Relaxed point defects in AgZn3GaS5 (P1)

Each is one defect in a periodic cell, named by the atoms that it adds and removes. Nearby atoms may have rearranged, and its site needn't be the most stable one. Unless it was free, the lattice is the bulk crystal's, which may come from another functional.

One S vacancy (Ag8Ga8S39Zn24, charge +2), loosely relaxed in r2SCAN:
79
Lattice="6.336 -3.3392 9.6368 -6.3418 -3.3384 9.6402 -0.0109 -13.3335 0.0065" pbc="T T T"
Ag -0.005 -6.75 0.072
Zn -0.157 -9.524 1.286
Zn 0.014 -3.341 1.844
S 0.9 -1.162 1.97
S 0.943 -7.805 2.19
S -2.324 -13.508 3.831
S -2.382 -6.839 3.839
Zn -0.131 -14.023 3.892
Zn -0.082 -6.697 3.943
S 0.597 -4.473 3.863
Zn -3.144 -14.527 5.787
Zn 3.226 -14.535 5.795
Zn -3.169 -7.782 5.807
Zn 3.254 -7.808 5.813
Ga -0.01 -3.444 5.802
S 0.828 -14.595 5.862
S 0.839 -7.775 5.891
S -2.281 -3.339 5.936
S -2.291 -9.961 5.987
Ga -0.176 -9.649 6.56
S 0.96 -11.324 7.383
S -2.393 -13.335 7.644
S 0.86 -4.45 7.607
Zn -0.096 -13.411 7.75
S 3.991 -13.361 7.651
S -2.352 -6.659 7.675
S 3.991 -6.664 7.683
Zn -3.22 -11.156 7.795
Zn 3.302 -11.153 7.797
Zn -0.019 -6.553 7.806
Zn -3.165 -4.473 7.762
Zn 3.205 -4.474 7.762
Ag 0.023 -10.016 9.37
Zn -3.226 -14.389 9.572
Zn 3.099 -14.389 9.57
S -5.525 -14.311 9.557
S 0.816 -14.28 9.639
S -5.515 -7.687 9.604
Zn -3.219 -7.719 9.59
Zn 3.122 -7.705 9.593
S 0.818 -7.646 9.63
Ag 6.257 -3.337 9.571
S -2.585 -16.641 9.706
Ag -0.086 -16.63 9.686
S 3.764 -16.633 9.705
S -2.513 -9.98 9.685
S 3.81 -9.962 9.716
S -2.334 -13.232 11.382
S 3.996 -13.213 11.407
S -2.333 -6.609 11.432
S 4.013 -6.584 11.432
Zn 0.02 -13.264 11.529
Zn -0.002 -6.654 11.543
Ga 3.153 -4.489 11.54
Ga -3.119 -11.119 11.575
S 0.828 -11.087 11.62
Ga 3.106 -11.108 11.567
Ga -3.146 -4.505 11.557
S 0.88 -4.5 11.687
S -2.353 -16.884 13.478
Zn 0.008 -16.725 13.517
Ag -2.692 -14.459 13.453
S 0.668 -14.451 13.498
Ag 3.218 -14.43 13.482
S -2.339 -10.17 13.485
Zn -0.007 -10.052 13.52
Ag -3.236 -7.78 13.487
S 0.615 -7.814 13.483
Ag 3.119 -7.763 13.483
S 0.823 -17.908 15.397
Ga 0.017 -13.366 15.414
S 0.809 -11.194 15.436
Ga -0.009 -6.751 15.387
S -2.277 -13.313 15.595
S -2.282 -6.687 15.566
S 0.803 -14.536 17.191
S 0.844 -7.853 17.173
Zn -0.011 -16.738 17.252
Zn -0.016 -10.012 17.368

One S vacancy (Ag8Ga8S39Zn24, charge -2), relaxed in r2SCAN:
79
Lattice="6.336 -3.3392 9.6368 -6.3418 -3.3384 9.6402 -0.0109 -13.3335 0.0065" pbc="T T T"
Ag -0.01 -13.334 0.026
Ag 0.019 -6.781 0.093
Zn 0.066 -10.359 1.935
Zn -0.004 -3.348 1.918
S 0.848 -8.034 2.141
S 0.901 -1.239 2.059
Zn -0.092 -12.607 2.983
Ag 1.968 -11.142 3.68
S -2.255 -13.45 3.781
S -2.318 -6.851 3.855
S 0.602 -4.511 3.875
Zn 0.048 -6.809 3.952
Ga 0.442 -10.223 5.567
S 0.827 -14.514 5.785
Zn 3.153 -14.46 5.772
Zn -3.041 -14.446 5.757
Zn -3.044 -7.94 5.797
Zn 3.207 -7.827 5.814
Ga 0.058 -3.315 5.773
S -2.085 -10.015 5.938
S 0.872 -7.784 5.901
S -2.249 -3.304 5.938
S 0.865 -4.483 7.557
S -2.303 -13.334 7.671
Zn 0.077 -13.347 7.694
S 3.995 -13.345 7.663
S 0.883 -11.172 7.71
Zn -3.08 -11.12 7.688
S -2.353 -6.685 7.685
Zn 0.003 -6.66 7.739
S 4.025 -6.663 7.685
Zn 3.189 -11.138 7.777
Zn -3.131 -4.477 7.753
Zn 3.201 -4.472 7.752
S -5.484 -14.298 9.447
Ag -0.025 -16.651 9.631
Zn -3.201 -14.375 9.575
Zn 3.11 -14.35 9.622
Zn -3.213 -7.738 9.622
Zn 3.128 -7.722 9.604
S -2.543 -16.653 9.702
S 3.785 -16.63 9.7
S 0.807 -14.276 9.681
S -2.595 -10.028 9.748
Ag -0.082 -9.982 9.7
S 3.823 -9.971 9.733
S -5.519 -7.693 9.656
S 0.83 -7.611 9.663
S 3.991 -6.565 11.441
S 4.033 -13.255 11.451
S -2.32 -6.572 11.457
S -2.438 -13.371 11.567
Zn -0.066 -13.318 11.586
Ga -3.219 -11.231 11.61
Ga 3.181 -11.162 11.588
Zn 0.018 -6.609 11.551
Ga -3.182 -4.459 11.58
Ga 3.165 -4.434 11.589
S 0.885 -11.169 11.744
S 0.87 -4.455 11.723
S -2.462 -16.68 13.457
Zn -0.107 -16.668 13.534
S 0.621 -14.455 13.531
S -2.328 -10.195 13.471
Ag -3.222 -7.8 13.506
S 0.621 -7.811 13.503
Ag 3.152 -7.795 13.507
Ag 3.14 -14.399 13.571
Zn 0.011 -10.079 13.57
S 0.851 -17.866 15.382
Ga -0.047 -13.367 15.439
Ga 0.017 -6.699 15.402
S -2.308 -13.344 15.548
S 0.858 -11.212 15.477
S -2.263 -6.629 15.57
S 0.881 -14.491 17.178
S 0.859 -7.85 17.169
Zn -0.012 -16.643 17.257
Zn 0.023 -10.033 17.389

One S vacancy (Ag8Ga8S39Zn24, charge +1, atomic moments summing to 0.7 μB), loosely relaxed in r2SCAN:
79
Lattice="6.336 -3.3392 9.6368 -6.3418 -3.3384 9.6402 -0.0109 -13.3335 0.0065" pbc="T T T"
Ag -0.009 -6.709 0.054
Zn -0.146 -9.54 1.319
Zn 0.034 -3.309 1.856
S 0.908 -1.124 1.989
S 0.92 -7.789 2.171
S -2.32 -13.508 3.833
S -2.388 -6.842 3.849
S 0.605 -4.466 3.846
Zn -0.116 -13.994 3.92
Zn -0.079 -6.699 3.969
Zn -3.12 -14.514 5.808
Zn 3.227 -14.53 5.801
Zn -3.169 -7.859 5.807
S 0.859 -7.761 5.818
Zn 3.205 -7.787 5.803
Ga 0.01 -3.46 5.798
S 0.843 -14.626 5.862
S -2.325 -10.011 5.9
S -2.268 -3.334 5.931
Ga -0.315 -9.499 6.92
S 0.984 -11.37 7.153
S 0.867 -4.461 7.613
S 3.996 -13.358 7.656
S -2.372 -13.323 7.661
Zn -0.048 -13.333 7.746
Zn -3.224 -11.127 7.727
S -2.334 -6.673 7.657
S 4.002 -6.664 7.685
Zn 0.034 -6.616 7.748
Zn -3.144 -4.497 7.745
Zn 3.203 -11.158 7.778
Zn 3.208 -4.478 7.757
Ag 0.062 -10.064 9.465
Zn -3.214 -14.39 9.567
Zn 3.083 -14.388 9.556
S -5.519 -14.316 9.57
S 0.799 -14.28 9.639
S -5.501 -7.656 9.613
Zn -3.196 -7.735 9.568
Zn 3.127 -7.713 9.595
Ag 6.258 -3.343 9.564
S -2.58 -16.649 9.694
Ag -0.081 -16.643 9.687
S 3.765 -16.633 9.702
S -2.529 -10.008 9.683
S 3.798 -9.982 9.702
S 0.844 -7.611 9.66
S -2.357 -13.25 11.401
S 3.999 -13.229 11.391
S -2.324 -6.606 11.421
S 4.034 -6.585 11.428
Zn 0.001 -13.275 11.532
Zn 0.012 -6.632 11.546
Ga 3.172 -4.492 11.542
Ga -3.143 -11.124 11.569
S 0.854 -11.118 11.644
Ga 3.13 -11.115 11.574
Ga -3.139 -4.501 11.55
S 0.9 -4.479 11.703
Ag 3.172 -14.452 13.443
S -2.367 -16.875 13.478
Zn -0.004 -16.722 13.528
S 0.626 -14.46 13.497
Ag -2.783 -14.45 13.494
S -2.334 -10.175 13.471
Zn -0.009 -10.057 13.516
Ag -3.228 -7.79 13.479
S 0.623 -7.817 13.481
Ag 3.134 -7.768 13.479
S 0.835 -17.906 15.402
Ga 0 -13.367 15.42
S 0.798 -11.196 15.437
Ga 0 -6.749 15.383
S -2.279 -13.285 15.609
S -2.274 -6.684 15.559
S 0.79 -14.54 17.195
S 0.857 -7.849 17.169
Zn -0.012 -16.742 17.265
Zn -0.011 -10.009 17.363

One S vacancy (Ag8Ga8S39Zn24, charge -1, atomic moments summing to 0.7 μB), relaxed in r2SCAN:
79
Lattice="6.336 -3.3392 9.6368 -6.3418 -3.3384 9.6402 -0.0109 -13.3335 0.0065" pbc="T T T"
Ag -0.011 -0.007 0.02
Ag 0.011 -6.729 0.056
Zn -0.002 -3.316 1.909
Zn 0.099 -10.242 1.993
S 0.859 -7.968 2.127
S 0.915 -1.19 2.058
Zn 0.008 -12.714 3.267
S -2.236 -13.446 3.792
Ag 1.963 -11.059 3.798
S -2.324 -6.848 3.843
Zn 0.033 -6.756 3.935
S 0.615 -4.482 3.861
Ga 0.253 -10.151 5.624
Zn -3.053 -14.454 5.771
S 0.819 -14.502 5.765
Zn 3.157 -14.471 5.772
Zn -3.077 -7.901 5.789
Zn 3.223 -7.843 5.798
Ga 0.052 -3.315 5.764
S -2.136 -10.014 5.914
S 0.861 -7.818 5.861
S -2.247 -3.302 5.929
S 0.867 -4.495 7.538
S 0.869 -11.189 7.614
Zn 0.055 -13.383 7.689
S -2.321 -13.338 7.686
S 3.998 -13.348 7.666
Zn -3.105 -11.132 7.706
S -2.352 -6.686 7.671
Zn -0.003 -6.664 7.732
S 4.013 -6.681 7.671
Zn -3.13 -4.473 7.747
Zn 3.205 -4.477 7.739
Zn 3.194 -11.144 7.752
Ag 0.003 -16.659 9.628
Zn -3.192 -14.389 9.606
Zn 3.128 -14.374 9.611
S -5.488 -14.31 9.561
Zn -3.204 -7.729 9.616
Zn 3.129 -7.728 9.602
S 0.831 -7.619 9.646
S -2.523 -16.655 9.696
S 3.789 -16.644 9.691
S 0.823 -14.272 9.67
S -2.574 -10.02 9.726
Ag -0.046 -10.004 9.655
S 3.812 -9.993 9.713
S -5.507 -7.66 9.653
S -2.31 -6.565 11.449
S 3.999 -6.568 11.438
S 4.068 -13.286 11.461
Zn 0.031 -6.61 11.542
S -2.444 -13.358 11.583
Zn -0.072 -13.33 11.572
Ga -3.196 -11.206 11.597
Ga 3.193 -11.182 11.583
Ga -3.155 -4.449 11.581
Ga 3.184 -4.438 11.582
S 0.894 -11.186 11.717
S 0.893 -4.459 11.729
S -2.449 -16.685 13.472
Zn -0.1 -16.698 13.544
S 0.61 -14.475 13.513
Ag 3.106 -14.426 13.539
S -2.32 -10.189 13.467
Zn 0.023 -10.079 13.547
Ag -3.206 -7.792 13.498
S 0.623 -7.811 13.498
Ag 3.147 -7.786 13.501
S 0.846 -17.865 15.418
Ga -0.064 -13.393 15.406
Ga 0.023 -6.709 15.407
S -2.354 -13.387 15.478
S 0.835 -11.231 15.463
S -2.258 -6.632 15.565
S 0.857 -14.501 17.17
S 0.861 -7.857 17.177
Zn -0.007 -16.669 17.328
Zn 0.013 -10.034 17.377

One Ga vacancy (Ag8Ga7S40Zn24, charge -3), relaxed in r2SCAN:
79
Lattice="6.336 -3.3392 9.6368 -6.3418 -3.3384 9.6402 -0.0109 -13.3335 0.0065" pbc="T T T"
Zn 0.022 -3.323 1.896
Zn 0.069 -10.086 1.995
S 0.879 -7.837 2.059
S 0.895 -1.184 2.053
S -2.344 -13.5 3.82
S -2.336 -6.852 3.848
S 0.593 -4.491 3.849
Zn 0.046 -13.266 3.851
S 0.552 -11.112 3.916
Zn 0.046 -6.823 3.99
Zn -3.09 -14.46 5.803
S 0.804 -14.535 5.793
Zn 3.164 -14.479 5.793
Zn -3.105 -7.965 5.807
S 0.832 -7.869 5.828
Zn 3.095 -7.813 5.791
Ga 0.033 -3.363 5.754
S -2.265 -3.309 5.933
S -2.201 -9.977 5.981
S 0.845 -11.148 7.401
Zn -3.159 -11.081 7.649
Zn 0.05 -6.714 7.616
S 0.849 -4.471 7.559
S 3.985 -13.364 7.665
S -2.345 -13.326 7.678
S -2.339 -6.654 7.659
S 3.996 -6.666 7.674
Zn 0.049 -13.19 7.762
Zn 3.043 -11.178 7.772
Zn -3.129 -4.485 7.753
Zn 3.185 -4.482 7.764
Ag -0.003 -10.09 9.458
Ag 6.31 -16.654 9.644
Zn 3.098 -14.356 9.614
S -5.515 -14.281 9.609
Zn -3.22 -14.335 9.585
S 0.803 -14.313 9.646
Ag 6.314 -10.011 9.643
Zn -3.185 -7.735 9.561
Zn 3.096 -7.742 9.584
S -5.498 -7.622 9.618
S 0.806 -7.626 9.618
Ag -0.057 -3.339 9.642
S -2.581 -16.633 9.707
S 3.779 -16.641 9.709
S -2.553 -9.989 9.701
S 3.799 -9.983 9.7
S 4.01 -13.258 11.434
S -2.328 -6.592 11.433
S 4.009 -6.598 11.423
Zn 0.015 -13.27 11.531
S -2.325 -13.249 11.452
Zn 0.014 -6.64 11.507
Ga -3.192 -11.14 11.565
Ga 3.187 -11.15 11.58
Ga -3.171 -4.484 11.569
Ga 3.183 -4.483 11.58
S 0.89 -11.119 11.684
S 0.894 -4.493 11.704
S -2.339 -16.846 13.472
Zn -0.002 -16.712 13.533
S 0.608 -14.461 13.497
Ag -3.345 -14.436 13.503
S -2.328 -10.189 13.473
Zn 0 -10.086 13.537
Ag -3.232 -7.806 13.489
S 0.609 -7.804 13.491
Ag 3.143 -7.81 13.496
Ag 3.171 -14.362 13.612
S 0.824 -17.878 15.441
Ga -0.055 -13.385 15.417
Ga -0.002 -6.712 15.397
S 0.802 -11.208 15.45
S -2.304 -13.317 15.594
S -2.283 -6.655 15.569
S 0.808 -14.522 17.18
S 0.848 -7.842 17.168
Zn -0.016 -10.023 17.347
Zn -0.032 -16.676 17.36

One Ga vacancy (Ag8Ga7S40Zn24, charge -2, atomic moments summing to 0.7 μB), relaxed in r2SCAN:
79
Lattice="6.336 -3.3392 9.6368 -6.3418 -3.3384 9.6402 -0.0109 -13.3335 0.0065" pbc="T T T"
Zn 0.021 -3.316 1.89
Zn 0.044 -10.027 2.034
S 0.88 -7.821 2.069
S 0.891 -1.168 2.053
S -2.34 -13.503 3.829
S -2.335 -6.851 3.837
S 0.596 -4.477 3.849
Zn 0.034 -13.322 3.88
S 0.615 -11.156 3.948
Zn 0.044 -6.792 3.998
Zn -3.106 -14.476 5.803
S 0.807 -14.542 5.808
Zn 3.179 -14.49 5.798
Zn -3.095 -7.964 5.798
S 0.832 -7.873 5.817
Zn 3.093 -7.79 5.779
Ga 0.024 -3.377 5.764
S -2.268 -3.314 5.929
S -2.179 -9.986 5.965
S 0.817 -11.16 7.429
Zn -3.174 -11.087 7.627
Zn 0.047 -6.712 7.605
S 0.848 -4.476 7.566
S 3.978 -13.352 7.669
S -2.362 -13.33 7.678
Zn 0.015 -13.246 7.735
Zn 3.066 -11.164 7.726
S -2.338 -6.667 7.652
S 3.994 -6.665 7.66
Zn -3.128 -4.496 7.746
Zn 3.186 -4.481 7.757
Ag -0.004 -10.058 9.492
Ag -0.056 -16.653 9.649
Ag 6.308 -16.657 9.625
Zn -3.227 -14.362 9.587
Zn 3.111 -14.373 9.609
S 0.812 -14.284 9.64
Ag 6.295 -10.006 9.65
Zn -3.186 -7.728 9.562
Zn 3.105 -7.731 9.573
S -5.497 -7.625 9.615
S 0.813 -7.619 9.606
S -2.575 -16.644 9.703
S 3.778 -16.647 9.708
S -5.524 -14.276 9.671
S -2.551 -9.993 9.678
S 3.772 -9.996 9.676
S -2.334 -13.251 11.444
S 4.011 -13.263 11.446
S -2.327 -6.587 11.429
S 4.009 -6.6 11.42
Zn 0.006 -13.281 11.543
Zn 0.013 -6.631 11.501
Ga -3.185 -11.135 11.557
Ga 3.185 -11.149 11.575
Ga -3.17 -4.481 11.571
Ga 3.18 -4.487 11.579
S 0.883 -11.125 11.665
S 0.89 -4.482 11.708
S -2.343 -16.84 13.479
S 0.61 -14.464 13.503
Ag -3.293 -14.409 13.504
S -2.324 -10.183 13.459
Zn 0.003 -10.073 13.529
Ag -3.229 -7.799 13.482
S 0.611 -7.798 13.481
Ag 3.142 -7.808 13.492
Zn -0.002 -16.721 13.553
Ag 3.167 -14.373 13.611
Ga -0.042 -13.379 15.419
S 0.811 -11.209 15.44
Ga 0.001 -6.72 15.398
S 0.813 -17.876 15.471
S -2.3 -13.303 15.581
S -2.28 -6.658 15.564
S 0.804 -14.519 17.188
S 0.851 -7.849 17.171
Zn -0.016 -10.025 17.344
Zn -0.036 -16.678 17.397

One interstitial S atom (Ag8Ga8S41Zn24, charge -2), loosely relaxed in r2SCAN:
81
Lattice="6.336 -3.3392 9.6368 -6.3418 -3.3384 9.6402 -0.0109 -13.3335 0.0065" pbc="T T T"
Zn -0.038 -10.132 1.845
S 0.672 -7.98 1.782
Zn -0.026 -3.205 1.896
S 0.905 -1.081 2.047
S -2.33 -13.563 3.825
S -2.083 -6.863 3.82
Zn 0.439 -6.766 3.793
Zn 0.01 -13.402 3.932
S 0.627 -11.169 3.871
S 0.481 -4.292 3.872
Zn 3.357 -7.895 5.599
Zn -3.18 -14.49 5.789
Zn 3.195 -14.493 5.818
Ga 0.034 -10.105 5.817
Zn -2.821 -7.816 5.805
Ga -0.048 -3.336 5.805
S 0.798 -14.513 5.868
S -2.23 -10.049 5.923
S 0.84 -7.976 5.88
S -2.327 -3.314 5.967
S 3.92 -10.207 6.115
S 0.872 -4.524 7.521
S -2.406 -13.332 7.638
S 0.781 -11.222 7.644
S 4.048 -6.742 7.594
S 3.949 -13.432 7.735
Zn -3.244 -11.127 7.718
Zn 0.063 -6.721 7.722
S -2.251 -6.643 7.733
Zn 3.219 -4.574 7.724
Zn -0.075 -13.357 7.778
Zn -3.142 -4.492 7.791
Zn 3.103 -11.269 7.91
S -5.561 -14.37 9.536
Zn 3.169 -7.777 9.524
Zn 3.03 -14.459 9.622
Zn -3.276 -14.384 9.557
Zn -3.211 -7.749 9.589
S 0.874 -7.656 9.643
Ag -0.015 -3.357 9.608
Ag 6.232 -3.375 9.605
S -2.549 -16.626 9.702
S 0.747 -14.288 9.687
S -2.577 -10.006 9.672
S 3.872 -10.006 9.702
S -5.499 -7.587 9.695
S 3.739 -3.381 9.686
Ag -0.063 -10.015 9.754
S -2.422 -13.237 11.348
S 3.989 -13.368 11.435
S 3.98 -6.628 11.403
S -2.279 -6.536 11.372
Ga -3.377 -11.144 11.53
Zn 0.052 -6.67 11.534
Zn -0.049 -13.192 11.611
Ga 3.363 -11.179 11.589
Ga -3.151 -4.45 11.564
Ga 3.152 -4.532 11.566
S 1.122 -11.131 11.693
S 0.879 -4.516 11.698
S -3.506 -9.795 13.326
S 0.622 -14.539 13.426
S -2.357 -16.849 13.492
Zn -0.015 -16.74 13.53
Ag 3.109 -14.493 13.527
Ag -3.181 -14.389 13.49
Ag 3.195 -7.896 13.498
S 0.634 -7.833 13.514
Ag -3.316 -7.322 13.474
Zn 0.478 -10.133 13.731
S -1.19 -11.612 13.785
Ga -0.165 -13.183 15.155
S 0.786 -17.886 15.439
Ga 0.027 -6.734 15.418
S -2.247 -6.649 15.616
S 1.235 -11.219 15.696
S 0.801 -14.496 16.966
S 0.858 -7.855 17.199
Zn -0.05 -16.602 17.349
Zn 0.062 -10.059 17.35
Ag 0.031 -13.303 19.017

One interstitial S atom (Ag8Ga8S41Zn24, charge -1, atomic moments summing to 0.7 μB), loosely relaxed in r2SCAN:
81
Lattice="6.336 -3.3392 9.6368 -6.3418 -3.3384 9.6402 -0.0109 -13.3335 0.0065" pbc="T T T"
S 0.653 -7.917 1.828
Zn -0.055 -10.093 1.857
Zn 0.008 -3.265 1.907
S 0.906 -1.126 2.057
S -2.329 -13.537 3.836
S 0.639 -11.172 3.846
S -2.154 -6.87 3.829
Zn 0.284 -6.796 3.831
Zn 0.012 -13.409 3.917
S 0.57 -4.417 3.863
Zn -3.153 -14.51 5.785
S 0.817 -14.549 5.836
Zn 3.21 -14.501 5.812
Ga 0.044 -10.114 5.785
Zn -2.871 -7.841 5.814
Ga -0.013 -3.383 5.779
S -2.221 -10.048 5.885
S 0.864 -7.954 5.854
Zn 3.291 -7.98 5.863
S -2.288 -3.33 5.95
S 3.93 -10.244 6.106
S 0.872 -4.524 7.533
S -2.394 -13.349 7.636
S 0.788 -11.235 7.608
S 3.972 -13.451 7.731
Zn -0.066 -13.386 7.74
Zn -3.223 -11.151 7.664
Zn 0.059 -6.709 7.73
S 4.043 -6.718 7.688
S -2.259 -6.645 7.703
Zn 3.21 -4.544 7.746
Zn -3.132 -4.482 7.778
Zn 3.109 -11.309 7.912
Zn 3.052 -14.471 9.617
Zn -3.248 -14.379 9.567
S -5.539 -14.332 9.572
S -2.576 -9.997 9.589
Zn 3.163 -7.761 9.61
Zn -3.208 -7.738 9.565
S 0.869 -7.657 9.641
Ag 6.285 -3.356 9.622
Ag -0.017 -3.349 9.617
S -2.547 -16.622 9.7
S 0.768 -14.288 9.659
Ag -0.054 -10.021 9.708
S 3.818 -10.016 9.711
S -5.494 -7.61 9.677
S 3.778 -3.376 9.696
S 3.968 -13.355 11.437
S -2.402 -13.201 11.365
Ga -3.409 -11.141 11.391
S -2.276 -6.536 11.353
Zn -0.038 -13.191 11.54
Zn 0.046 -6.638 11.513
S 4.011 -6.62 11.457
Ga 3.294 -11.188 11.594
Ga -3.152 -4.453 11.558
Ga 3.177 -4.518 11.578
S 1.043 -11.118 11.72
S 0.898 -4.493 11.702
S -3.252 -9.876 13.229
S 0.561 -14.461 13.432
S -2.352 -16.853 13.485
Zn -0.012 -16.711 13.525
Ag 3.057 -14.498 13.508
Ag -3.175 -14.4 13.47
Ag 3.182 -7.885 13.514
S 0.64 -7.786 13.504
Ag -3.241 -7.408 13.454
Zn 0.436 -10.056 13.723
S -1.354 -11.378 13.909
Ga -0.167 -13.208 15.235
S 0.805 -17.866 15.436
Ga 0.03 -6.71 15.419
S -2.247 -6.665 15.608
S 1.168 -11.237 15.661
S 0.808 -14.5 16.994
S 0.867 -7.845 17.189
Zn -0.028 -16.622 17.351
Zn 0.058 -10.038 17.363
Ag -0.027 -13.303 19.021

One interstitial Ag atom (Ag9Ga8S40Zn24, charge +1), relaxed in r2SCAN:
81
Lattice="6.336 -3.3392 9.6368 -6.3418 -3.3384 9.6402 -0.0109 -13.3335 0.0065" pbc="T T T"
Zn 0.007 -9.93 1.898
Zn -0.005 -3.305 1.865
S 0.868 -7.777 2.045
S 0.857 -1.15 2.045
S -2.334 -13.496 3.816
S 0.622 -11.127 3.837
S -2.323 -6.815 3.825
S 0.617 -4.46 3.826
Zn 0.002 -13.38 3.891
Zn 0.007 -6.715 3.898
Ga -0.003 -10.045 5.749
Ga 0 -3.378 5.724
Zn -3.101 -14.481 5.773
S 0.81 -14.535 5.809
S 0.835 -7.879 5.79
Zn -3.12 -7.831 5.756
Zn 3.217 -7.826 5.772
Zn 3.175 -14.518 5.866
S -2.282 -9.99 5.919
S -2.273 -3.311 5.916
S 0.846 -11.172 7.524
S 0.878 -4.549 7.454
S -2.348 -13.329 7.647
S -2.343 -6.685 7.637
S 3.996 -6.681 7.646
Zn -0.015 -13.33 7.706
S 3.978 -13.331 7.678
Zn -0.01 -6.704 7.695
Zn -3.149 -4.516 7.68
Zn 3.216 -4.492 7.745
Zn -3.15 -11.134 7.751
Zn 3.183 -11.136 7.75
Zn -3.263 -14.35 9.537
Ag 0.061 -3.388 9.466
Zn 3.133 -14.384 9.604
S -5.537 -14.282 9.642
S 0.822 -14.265 9.632
Ag -0.042 -9.962 9.572
Zn -3.231 -7.712 9.555
Zn 3.123 -7.714 9.572
S -5.515 -7.616 9.611
S 0.832 -7.595 9.616
Ag 6.302 -3.328 9.6
S -2.592 -16.669 9.69
S 3.775 -16.644 9.688
S -2.551 -9.953 9.676
S 3.802 -9.963 9.668
S 4.004 -13.231 11.428
S -2.33 -13.141 11.359
S -2.325 -6.616 11.405
S 4.003 -6.591 11.416
Zn 0.076 -13.094 11.481
Zn 0.011 -6.625 11.52
Ag -1.158 -15.501 11.604
Ga 3.209 -11.108 11.552
Ga -3.21 -11.038 11.57
Ga -3.226 -4.559 11.567
Ga 3.192 -4.484 11.552
S 0.924 -11.016 11.686
S 0.898 -4.473 11.696
Ag -3.199 -14.443 13.433
S -2.348 -16.933 13.498
S 0.615 -14.464 13.474
Ag 3.141 -14.439 13.473
S -2.332 -10.148 13.473
Ag -3.217 -7.759 13.486
S 0.612 -7.778 13.492
Ag 3.121 -7.77 13.476
Zn 0.085 -16.82 13.644
Zn 0.003 -10.03 13.56
Ga -0.019 -13.371 15.396
S 0.828 -11.208 15.435
Ga 0.003 -6.722 15.409
S 0.851 -17.893 15.523
S -2.296 -13.337 15.545
S -2.275 -6.661 15.57
S 0.847 -14.51 17.151
S 0.851 -7.853 17.173
Zn -0.013 -10.02 17.346
Zn -0.031 -16.654 17.388
Ag -0.031 -13.326 19.226

One interstitial Zn atom (Ag8Ga8S40Zn25, charge +2), loosely relaxed in r2SCAN:
81
Lattice="6.336 -3.3392 9.6368 -6.3418 -3.3384 9.6402 -0.0109 -13.3335 0.0065" pbc="T T T"
Zn 0.029 -10.001 1.862
Zn 0.043 -3.245 1.895
S 0.919 -1.112 2.033
S 0.792 -7.815 2.054
S -2.322 -13.483 3.809
S 0.638 -11.14 3.83
S -2.308 -6.803 3.812
S 0.642 -4.443 3.829
Zn 0.011 -13.397 3.882
Zn 0.022 -6.675 3.899
Zn -3.101 -14.498 5.747
Zn 3.225 -14.526 5.708
Ga 0.009 -10.012 5.686
Zn 3.22 -7.804 5.741
Ga 0.017 -3.373 5.742
S 0.844 -14.531 5.791
S 0.844 -7.86 5.785
Zn -3.107 -7.811 5.76
S -2.253 -9.966 5.897
S -2.255 -3.317 5.899
Zn 3.364 -11.276 7.528
S 0.935 -11.184 7.461
S 0.871 -4.509 7.512
S 4.03 -13.431 7.617
S -2.335 -13.339 7.632
Zn -3.158 -11.182 7.645
S -2.348 -6.661 7.634
Zn -0.028 -6.646 7.636
S 4.017 -6.633 7.58
Zn -0.019 -13.411 7.706
Zn -3.123 -4.451 7.725
Zn 3.208 -4.437 7.714
Zn 1.463 -9.811 9.199
Ag -6.211 -9.985 9.55
Zn -3.212 -14.393 9.559
Zn 3.129 -14.403 9.565
S -5.496 -14.285 9.592
S 0.843 -14.278 9.606
S 3.753 -9.977 9.616
S -2.837 -9.946 9.636
S -5.576 -7.575 9.601
Zn -3.291 -7.608 9.553
S 0.89 -7.621 9.567
Zn 3.279 -7.516 9.561
Ag -0.012 -3.322 9.582
S -2.528 -16.635 9.667
S 3.804 -16.645 9.67
Ag -0.668 -9.969 10.507
S 4.034 -13.279 11.398
S -2.338 -13.224 11.382
S -2.314 -6.578 11.382
Zn -0.015 -13.336 11.494
S 4.04 -6.558 11.464
Ga -3.144 -4.454 11.531
Ga 3.189 -4.447 11.547
Ga -3.287 -11.176 11.567
Ga 3.308 -11.173 11.578
Zn -0.001 -6.624 11.563
S 0.907 -4.503 11.633
S 0.979 -11.179 11.723
S -2.316 -16.833 13.433
Ag -3.198 -14.454 13.421
S 0.631 -14.486 13.429
S -2.345 -10.179 13.412
Ag -3.196 -7.771 13.436
Zn 0.014 -16.753 13.481
Ag 3.137 -14.44 13.468
S 0.617 -7.832 13.46
Ag 3.117 -7.767 13.483
Zn -0.001 -10.07 13.58
Ga 0.029 -13.393 15.326
S 0.852 -17.885 15.387
S 0.852 -11.223 15.43
Ga 0.016 -6.71 15.372
S -2.249 -13.293 15.475
S -2.26 -6.675 15.512
S 0.831 -14.541 17.102
S 0.876 -7.828 17.137
Zn 0.026 -16.732 17.299
Zn 0.011 -9.972 17.304
Ag -0.012 -6.667 19.225
